Relaxed structures from a DFT study of the gas-phase addition OsO4 + CH4 → OsO2(CH3O)(OH)

They can include metastable forms and fragments. Learned potentials proposed many of the starting structures.

A free molecule (1 C, 4 H, 4 O and 1 Os atoms, singlet), relaxed in ωB97X-D3(BJ):
10
pbc="F F F"
Os 0.803 -0.546 -0.929
C -1.313 0.6 0.579
H -1.573 1.001 1.571
H -1.455 1.389 -0.177
H -1.974 -0.252 0.351
O 0.05 0.187 0.636
O 2.276 -0.651 0.239
H 1.997 -0.291 1.101
O 1.026 0.628 -2.11
O 0.163 -2.064 -1.262
